Relaxed structures: Fm-3m Li2Se(111) on I4/mcm KInTe2(110)

3 cells of Li2Se(111) on 1 of KInTe2(110), with [11-2] along [1-1-1]; the film is strained by +0.6% and −3.5% in the plane and +0.7% along its normal. The learned potential PET-MAD placed the film on the substrate, for up to three pairs of terminations. DFT then relaxed up to 6 Å on each side of the interface, with the rest of the substrate held and the rest of the film rigid, and the same atoms of each slab alone.

The interface (8 In, 8 K, 36 Li, 18 Se and 16 Te atoms), relaxed in r2SCAN+rVV10:
86
Lattice="7.1144 0 0 -3.3325 6.2857 0 0 0 60.48" pbc="T T F"
K 2.844 4.709 7.933
Te 4.513 1.57 8.404
In 3.546 0.027 10.593
In -1.644 3.112 10.597
Te 1.112 3.625 10.632
Te -2.544 5.8 10.633
Te 4.505 1.569 12.749
K 0.945 1.571 13.656
K 2.836 4.714 13.656
Te -0.721 4.714 14.55
In 3.557 0 16.704
Te 6.348 0.461 16.704
Te 2.657 2.682 16.704
In -1.666 3.143 16.704
Te -0.721 4.714 18.857
K 0.945 1.571 19.752
K 2.836 4.714 19.752
Te 4.503 1.571 20.646
In 3.557 0 22.8
In -1.666 3.143 22.8
Te 1.125 3.604 22.8
Te -2.566 5.824 22.8
Te 4.503 1.571 24.953
K 0.945 1.571 25.848
K 2.836 4.714 25.848
Te -0.712 4.72 26.707
In 5.445 3.13 28.824
Te 6.33 0.457 28.887
Te 2.678 2.68 28.865
In 0.231 6.279 28.863
Te -0.849 4.753 30.991
K 0.936 1.699 31.595
Li 0.216 4.449 33.606
Li 3.795 2.265 33.791
Li 0.072 0.038 34.076
Se -0.966 2.23 34.508
Se 2.599 4.31 34.547
Se 2.467 0.22 34.574
Li 4.814 0.151 35.465
Li 1.372 2.313 35.481
Li -2.061 4.315 35.453
Li -1.004 2.228 37.138
Li 2.626 4.336 37.142
Li 2.464 0.168 37.154
Se 4.855 0.164 38.031
Se 1.367 2.266 38.048
Se -2.106 4.353 38.021
Li 0.122 0.184 38.913
Li 3.754 2.279 38.913
Li 0.272 4.374 38.913
Li 4.851 0.156 40.623
Li 1.368 2.251 40.623
Li -2.114 4.346 40.623
Se 0.116 0.17 41.499
Se 3.748 2.265 41.499
Se 0.265 4.36 41.499
Li 2.493 0.184 42.376
Li -0.989 2.279 42.376
Li 2.643 4.374 42.376
Li 0.108 0.156 44.086
Li 3.74 2.251 44.086
Li 0.257 4.346 44.086
Se 2.487 0.17 44.962
Se -0.995 2.265 44.962
Se 2.637 4.36 44.962
Li 4.865 0.184 45.838
Li 1.382 2.279 45.838
Li -2.1 4.374 45.838
Li 2.479 0.156 47.549
Li -1.003 2.251 47.549
Li 2.629 4.346 47.549
Se 4.858 0.173 48.404
Se 1.376 2.268 48.404
Se -2.107 4.364 48.404
Li 0.124 0.188 49.291
Li 3.756 2.284 49.291
Li 0.273 4.379 49.291
Li 4.859 0.17 50.973
Li 1.377 2.266 50.973
Li -2.106 4.361 50.973
Se 0.118 0.176 51.888
Se 3.75 2.272 51.888
Se 0.268 4.367 51.888
Li 2.498 0.194 52.592
Li -0.984 2.289 52.592
Li 2.648 4.384 52.592

The strained slab of Fm-3m Li2Se(111) alone (36 Li and 18 Se atoms), relaxed in r2SCAN+rVV10:
54
Lattice="7.1144 0 0 -3.3325 6.2857 0 0 0 32" pbc="T T F"
Li 0.102 0.147 6.646
Li 3.734 2.241 6.644
Li 0.252 4.338 6.648
Se 2.484 0.162 7.344
Se -0.998 2.257 7.345
Se 2.633 4.352 7.346
Li 4.858 0.172 8.255
Li 1.379 2.27 8.255
Li -2.104 4.362 8.255
Li 2.474 0.152 9.935
Li -1.007 2.247 9.934
Li 2.625 4.343 9.936
Se 4.856 0.168 10.821
Se 1.373 2.264 10.821
Se -2.108 4.359 10.821
Li 0.123 0.188 11.676
Li 3.755 2.284 11.676
Li 0.272 4.379 11.676
Li 4.851 0.161 13.387
Li 1.369 2.256 13.387
Li -2.113 4.351 13.387
Se 0.116 0.175 14.262
Se 3.749 2.27 14.262
Se 0.266 4.365 14.262
Li 2.494 0.188 15.139
Li -0.988 2.284 15.139
Li 2.644 4.379 15.139
Li 0.108 0.161 16.85
Li 3.741 2.256 16.85
Li 0.258 4.351 16.85
Se 2.488 0.175 17.725
Se -0.994 2.27 17.725
Se 2.638 4.365 17.725
Li 4.866 0.188 18.602
Li 1.383 2.284 18.602
Li -2.099 4.379 18.602
Li 2.48 0.161 20.312
Li -1.002 2.256 20.312
Li 2.63 4.351 20.312
Se 4.859 0.178 21.168
Se 1.377 2.273 21.168
Se -2.106 4.368 21.168
Li 0.124 0.193 22.054
Li 3.756 2.288 22.054
Li 0.274 4.384 22.054
Li 4.86 0.175 23.737
Li 1.378 2.27 23.737
Li -2.105 4.366 23.737
Se 0.119 0.181 24.652
Se 3.751 2.276 24.652
Se 0.268 4.372 24.652
Li 2.499 0.199 25.356
Li -0.984 2.294 25.356
Li 2.649 4.389 25.356
